Relaxed structures: P-4m2 InGaSb2(100) [zincblende (110)] on F-43m InAs(110)

1 cell of InGaSb2(100) on 1 of InAs(110), with [010] along [1-10]; the film is strained by −3.1% and −4.7% in the plane and +3.2% along its normal. The learned potential PET-MAD placed the film on the substrate, for up to three pairs of terminations. DFT then relaxed up to 6 Å on each side of the interface, with the rest of the substrate held and the rest of the film rigid, and the same atoms of each slab alone.

The strained slab of P-4m2 InGaSb2(100) [zincblende (110)] alone (5 Ga, 5 In and 10 Sb atoms), relaxed in r2SCAN+rVV10:
20
Lattice="4.3047 0 0 0 6.0877 0 0 0 34.56" pbc="T T F"
Sb 4.269 4.886 6.644
In 2.114 3.357 7.393
Ga 4.287 5.894 9.124
Sb 2.134 1.303 9.226
In 2.131 2.89 11.508
Sb 4.284 4.607 11.479
Sb 2.132 1.319 13.783
Ga 4.284 5.934 13.781
In 2.13 2.878 16.077
Sb 4.283 4.585 16.075
Sb 2.132 1.319 18.371
Ga 4.284 5.934 18.369
In 2.13 2.878 20.664
Sb 4.283 4.585 20.663
Sb 2.132 1.319 22.958
Ga 4.284 5.934 22.956
Sb 4.287 4.53 25.172
In 2.134 2.777 25.379
Ga 4.274 0.294 27.009
Sb 2.124 1.483 27.916

The interface (11 As, 5 Ga, 16 In and 10 Sb atoms), relaxed in r2SCAN+rVV10:
42
Lattice="4.3047 0 0 0 6.0877 0 0 0 60.48" pbc="T T F"
As 2.158 1.722 7.867
In 0.003 0.433 8.599
In 2.162 3.034 10.178
As 0.009 4.554 10.301
As 2.156 1.553 12.394
In 0.003 0.021 12.453
In 2.152 3.044 14.57
As 0 4.566 14.57
In 0 0 16.722
As 2.152 1.522 16.722
In 2.152 3.044 18.875
As 0 4.566 18.875
In 0 0 21.027
As 2.152 1.522 21.027
In 2.152 3.044 23.179
As 0 4.566 23.179
In 0.004 0.019 25.304
As 2.156 1.537 25.348
As 0.007 4.571 27.43
In 2.159 3.06 27.513
In 0.01 0.009 29.56
As 2.163 1.518 29.668
Ga 2.164 2.845 31.74
Sb 0.012 4.338 31.726
Sb 2.166 1.505 34.037
In 0.014 5.878 34.034
Ga 2.169 2.848 36.331
Sb 0.016 4.325 36.331
Sb 2.169 1.502 38.625
In 0.016 5.882 38.626
Ga 2.17 2.85 40.918
Sb 0.018 4.323 40.92
Sb 2.169 1.502 43.213
In 0.016 5.882 43.214
Ga 2.17 2.85 45.506
Sb 0.018 4.323 45.508
Sb 2.169 1.502 47.8
In 0.016 5.882 47.802
Sb 0.021 4.281 50.075
Ga 2.173 2.783 50.16
In 0.001 0.248 51.906
Sb 2.155 1.782 52.641

The strained slab of P-4m2 InGaSb2(100) [zincblende (110)] alone (5 Ga, 5 In and 10 Sb atoms), relaxed in r2SCAN+rVV10:
20
Lattice="4.3047 0 0 0 6.0877 0 0 0 34.56" pbc="T T F"
Sb 0.019 4.503 6.624
Ga 2.171 3.325 7.564
In 0.022 5.84 9.127
Sb 2.175 1.48 9.421
Sb 0.022 4.372 11.547
Ga 2.174 2.883 11.668
Sb 2.173 1.499 13.907
In 0.02 5.88 13.908
Ga 2.174 2.847 16.2
Sb 0.022 4.321 16.202
Sb 2.173 1.499 18.494
In 0.02 5.88 18.496
Ga 2.174 2.847 20.788
Sb 0.022 4.321 20.79
Sb 2.173 1.499 23.082
In 0.02 5.88 23.084
Ga 2.177 2.78 25.442
Sb 0.025 4.278 25.357
In 0.005 0.245 27.188
Sb 2.159 1.779 27.923
